Relaxed crystal structures

MgP4O6Cl10 (P-1), relaxed in r2SCAN+rVV10:
{"group": "P-1", "cell": {"a": 9.792, "b": 10.677, "c": 11.229, "alpha": 110.49, "beta": 94.04, "gamma": 117.8}, "sites": [["Mg", "2i", 0.2421, 0.0161, 0.4456], ["P", "2i", 0.0163, 0.157, 0.4143], ["P", "2i", 0.0943, 0.2921, 0.8238], ["P", "2i", 0.3832, 0.7644, 0.3548], ["P", "2i", 0.4476, 0.1715, 0.2506], ["O", "2i", 0.0206, 0.8387, 0.3016], ["O", "2i", 0.142, 0.9632, 0.586], ["O", "2i", 0.169, 0.1699, 0.4626], ["O", "2i", 0.3072, 0.8549, 0.4085], ["O", "2i", 0.3216, 0.057, 0.2842], ["O", "2i", 0.4571, 0.1913, 0.5729], ["Cl", "2i", 0.0064, 0.87, 0.778], ["Cl", "2i", 0.0463, 0.254, 0.9813], ["Cl", "2i", 0.0453, 0.3711, 0.5106], ["Cl", "2i", 0.1025, 0.4913, 0.8578], ["Cl", "2i", 0.2319, 0.5372, 0.3168], ["Cl", "2i", 0.3174, 0.3408, 0.8357], ["Cl", "2i", 0.3422, 0.8119, 0.7099], ["Cl", "2i", 0.3896, 0.1156, 0.0574], ["Cl", "2i", 0.3889, 0.7478, 0.168], ["Cl", "2i", 0.4949, 0.3891, 0.3408]]}

Sn3W(PO4)6 (R3), relaxed in r2SCAN+rVV10:
{"group": "R3", "cell": {"a": 8.448, "c": 22.337}, "sites": [["Sn", "3a", 0, 0, 0], ["Sn", "3a", 0, 0, 0.2148], ["Sn", "3a", 0, 0, 0.506], ["W", "3a", 0, 0, 0.7169], ["P", "9b", 0.0002, 0.287, 0.6078], ["P", "9b", -0.0037, 0.7167, 0.1099], ["O", "9b", -0.0116, 0.8137, 0.7663], ["O", "9b", 0.001, 0.8051, 0.0509], ["O", "9b", 0.0769, 0.223, 0.5578], ["O", "9b", 0.0933, 0.2293, 0.2653], ["O", "9b", 0.1901, 0.7478, 0.8279], ["O", "9b", 0.1822, 0.7373, 0.1213], ["O", "9b", 0.124, 0.4904, 0.6157], ["O", "9b", 0.1498, 0.4835, 0.3334]]}

RbBa2P5O15 (Pc), relaxed in r2SCAN+rVV10:
{"group": "Pc", "cell": {"a": 8.649, "b": 7.273, "c": 13.799, "beta": 128.39}, "sites": [["Rb", "2a", 0.0023, 0.1398, 0.0021], ["Ba", "2a", 0.1846, 0.3398, 0.3804], ["Ba", "2a", 0.5922, 0.3738, 0.29], ["P", "2a", 0.0917, 0.3958, 0.6072], ["P", "2a", 0.3933, 0.161, 0.9855], ["P", "2a", 0.4158, 0.1499, 0.7821], ["P", "2a", 0.759, 0.3479, 0.6186], ["P", "2a", 0.807, 0.0487, 0.1879], ["O", "2a", 0.199, 0.4523, 0.1992], ["O", "2a", 0.2366, 0.2265, 0.6436], ["O", "2a", 0.2986, 0.0121, 0.4816], ["O", "2a", 0.328, 0.2134, 0.852], ["O", "2a", 0.3598, 0.3288, 0.0335], ["O", "2a", 0.4188, 0.0531, 0.2746], ["O", "2a", 0.5765, 0.3636, 0.4878], ["O", "2a", 0.5934, 0.2624, 0.8292], ["O", "2a", 0.6238, 0.1282, 0.0564], ["O", "2a", 0.7533, 0.1647, 0.6799], ["O", "2a", 0.8132, 0.1232, 0.291], ["O", "2a", 0.817, 0.4996, 0.7075], ["O", "2a", 0.9367, 0.2973, 0.6158], ["O", "2a", 0.9827, 0.0786, 0.1945], ["O", "2a", 0.9922, 0.4405, 0.475]]}

K3Al2(PO4)3 (Pna21), relaxed in r2SCAN+rVV10:
{"group": "Pna2_1", "cell": {"a": 8.543, "b": 16.867, "c": 8.391}, "sites": [["K", "4a", 0.0102, 0.0975, 0], ["K", "4a", 0.0495, 0.8546, 0.0267], ["K", "4a", 0.1813, 0.4913, 0.7307], ["Al", "4a", 0.1285, 0.3326, 0.1825], ["Al", "4a", 0.1504, 0.6605, 0.1946], ["P", "4a", 0.1569, 0.2852, 0.8371], ["P", "4a", 0.2105, 0.6872, 0.8292], ["P", "4a", 0.239, 0.9976, 0.7562], ["O", "4a", 0.0304, 0.2926, 0.7056], ["O", "4a", 0.041, 0.6591, 0.7967], ["O", "4a", 0.0717, 0.2937, 0.999], ["O", "4a", 0.0869, 0.0309, 0.6934], ["O", "4a", 0.1245, 0.5596, 0.2248], ["O", "4a", 0.1694, 0.1331, 0.2597], ["O", "4a", 0.2111, 0.4251, 0.1496], ["O", "4a", 0.2147, 0.8443, 0.3117], ["O", "4a", 0.2155, 0.198, 0.8326], ["O", "4a", 0.2275, 0.6913, 0.0127], ["O", "4a", 0.2249, 0.7743, 0.7709], ["O", "4a", 0.2377, 0.9747, 0.9301]]}

Mo4O4(PO4)5 (Cc), relaxed in r2SCAN+rVV10:
{"group": "Cc", "cell": {"a": 17.335, "b": 8.339, "c": 14.896, "beta": 119.42}, "sites": [["Mo", "4a", 0, 0.1861, 0], ["Mo", "4a", 0.0598, 0.3037, 0.3272], ["Mo", "4a", 0.2615, 0.304, 0.8036], ["Mo", "4a", 0.3187, 0.1897, 0.1287], ["P", "4a", 0.1453, 0.3249, 0.9153], ["P", "4a", 0.1597, 0.0995, 0.5646], ["P", "4a", 0.1744, 0.3275, 0.2146], ["P", "4a", 0.4063, 0.0081, 0.8545], ["P", "4a", 0.4132, 0.4899, 0.7736], ["O", "4a", -0.0009, 0.0932, 0.2939], ["O", "4a", 0.0663, 0.2476, 0.9124], ["O", "4a", 0.0794, 0.0071, 0.0452], ["O", "4a", 0.0921, 0.3133, 0.1051], ["O", "4a", 0.129, 0.4951, 0.3889], ["O", "4a", 0.1368, 0.1979, 0.4699], ["O", "4a", 0.1493, 0.2438, 0.2906], ["O", "4a", 0.1705, 0.2396, 0.8423], ["O", "4a", 0.1858, 0.4944, 0.7383], ["O", "4a", 0.1842, 0.1969, 0.6595], ["O", "4a", 0.227, 0.3219, 0.0263], ["O", "4a", 0.2372, 0.0134, 0.082], ["O", "4a", 0.2539, 0.2485, 0.2199], ["O", "4a", 0.3221, 0.0882, 0.838], ["O", "4a", 0.3301, 0.3834, 0.9179], ["O", "4a", 0.3387, 0.369, 0.7408], ["O", "4a", 0.3711, 0.1362, 0.0654], ["O", "4a", 0.393, 0.0761, 0.2555], ["O", "4a", 0.3901, 0.3819, 0.1901], ["O", "4a", 0.4266, 0.4252, 0.3723], ["O", "4a", 0.4323, 0.1198, 0.4391], ["O", "4a", 0.4458, 0.3652, 0.5617], ["O", "4a", 0.4826, 0.1279, 0.8865], ["O", "4a", 0.4909, 0.1182, 0.7123]]}

Ba2P6O17 (P21), relaxed in r2SCAN+rVV10:
{"group": "P2_1", "cell": {"a": 7.334, "b": 13.27, "c": 7.381, "beta": 105.84}, "sites": [["Ba", "2a", 0.1061, 0, 0.2533], ["Ba", "2a", 0.1634, 0.2176, 0.698], ["P", "2a", 0.011, 0.7858, 0.8275], ["P", "2a", 0.0688, 0.5011, 0.2859], ["P", "2a", 0.3907, 0.694, 0.8445], ["P", "2a", 0.3974, 0.4782, 0.8601], ["P", "2a", 0.393, 0.783, 0.4907], ["P", "2a", 0.4839, 0.471, 0.283], ["O", "2a", 0.0407, 0.3831, 0.3093], ["O", "2a", 0.012, 0.3085, 0.9844], ["O", "2a", 0.0709, 0.5508, 0.4662], ["O", "2a", 0.0629, 0.0424, 0.8887], ["O", "2a", 0.0831, 0.2004, 0.2923], ["O", "2a", 0.1953, 0.8218, 0.4327], ["O", "2a", 0.2337, 0.4097, 0.7971], ["O", "2a", 0.2403, 0.7759, 0.8542], ["O", "2a", 0.2786, 0.5117, 0.2527], ["O", "2a", 0.2995, 0.5892, 0.8733], ["O", "2a", 0.3626, 0.0346, 0.6055], ["O", "2a", 0.398, 0.69, 0.6338], ["O", "2a", 0.4241, 0.2118, 0.0233], ["O", "2a", 0.457, 0.9875, 0.2416], ["O", "2a", 0.4727, 0.3619, 0.3589], ["O", "2a", 0.505, 0.4572, 0.0785], ["O", "2a", 0.5042, 0.2527, 0.6453]]}

Ca2P6O17 (P21), relaxed in r2SCAN+rVV10:
{"group": "P2_1", "cell": {"a": 7.064, "b": 13.029, "c": 6.912, "beta": 105.65}, "sites": [["Ca", "2a", 0.1225, 0, 0.3389], ["Ca", "2a", 0.1816, 0.2152, 0.7205], ["P", "2a", -0.0035, 0.7646, 0.8187], ["P", "2a", 0.0459, 0.4924, 0.2139], ["P", "2a", 0.3857, 0.6751, 0.8347], ["P", "2a", 0.3773, 0.4597, 0.8026], ["P", "2a", 0.3973, 0.7803, 0.4728], ["P", "2a", 0.4747, 0.4557, 0.2491], ["O", "2a", 0.0352, 0.3763, 0.2833], ["O", "2a", 0.0501, 0.263, 0.9866], ["O", "2a", 0.0095, 0.5601, 0.3738], ["O", "2a", 0.0637, 0.0077, 0.9983], ["O", "2a", 0.0919, 0.1901, 0.3457], ["O", "2a", 0.1978, 0.8265, 0.4141], ["O", "2a", 0.1988, 0.3969, 0.7151], ["O", "2a", 0.2365, 0.7573, 0.867], ["O", "2a", 0.277, 0.5103, 0.2337], ["O", "2a", 0.2787, 0.5693, 0.8392], ["O", "2a", 0.3568, 0.0205, 0.6546], ["O", "2a", 0.3875, 0.6809, 0.6087], ["O", "2a", 0.4207, 0.1815, 0.0226], ["O", "2a", 0.4637, 0.9765, 0.2943], ["O", "2a", 0.4587, 0.3503, 0.3503], ["O", "2a", 0.4736, 0.4228, 0.0305], ["O", "2a", 0.4928, 0.25, 0.6706]]}

Ca2P6O17 (P21), relaxed in r2SCAN:
{"group": "P2_1", "cell": {"a": 7.162, "b": 13.123, "c": 6.954, "beta": 105.6}, "sites": [["Ca", "2a", 0.1275, 0, 0.3435], ["Ca", "2a", 0.1894, 0.2141, 0.7246], ["P", "2a", -0.0057, 0.762, 0.8181], ["P", "2a", 0.0433, 0.4891, 0.2086], ["P", "2a", 0.3801, 0.6755, 0.8348], ["P", "2a", 0.3741, 0.4605, 0.803], ["P", "2a", 0.4002, 0.7821, 0.4771], ["P", "2a", 0.4692, 0.4569, 0.249], ["O", "2a", 0.0366, 0.3738, 0.2793], ["O", "2a", 0.0552, 0.2572, 0.9903], ["O", "2a", -0.0023, 0.5563, 0.3626], ["O", "2a", 0.0592, 0.0022, 1.0043], ["O", "2a", 0.09, 0.1893, 0.3486], ["O", "2a", 0.2051, 0.8295, 0.4154], ["O", "2a", 0.1998, 0.3966, 0.7182], ["O", "2a", 0.2313, 0.7556, 0.869], ["O", "2a", 0.2724, 0.509, 0.2362], ["O", "2a", 0.2757, 0.5698, 0.8355], ["O", "2a", 0.3666, 0.022, 0.6533], ["O", "2a", 0.384, 0.6838, 0.6113], ["O", "2a", 0.4301, 0.182, 0.0215], ["O", "2a", 0.4685, 0.9767, 0.2926], ["O", "2a", 0.4574, 0.351, 0.347], ["O", "2a", 0.4692, 0.4261, 0.0313], ["O", "2a", 0.4897, 0.2501, 0.6626]]}
